Relaxed surfaces of Zr7N8 (R-3m)

Miller indices refer to the conventional cell with roughly a = 3.3 Å, c = 56.3 Å. A slab's termination, or an adsorbate's site, needn't be the most stable one. Unless it was free, the lattice is the bulk crystal's, which may come from another functional.

A (0001) slab (8 N and 7 Zr atoms), relaxed in r2SCAN:
15
Lattice="3.3316 0 0 -1.6658 2.8853 0 0 0 32.3162" pbc="T T F"
N 0 0 7.423
Zr 0 1.924 8.112
N 1.666 0.962 9.79
Zr 0 0 10.959
N 0 1.924 12.238
Zr 1.666 0.962 13.58
N 0 0 14.881
Zr 0 1.924 16.158
N 1.666 0.962 17.435
Zr 0 0 18.736
N 0 1.924 20.079
Zr 1.666 0.962 21.357
N 0 0 22.526
Zr 0 1.924 24.204
N 1.666 0.962 24.893
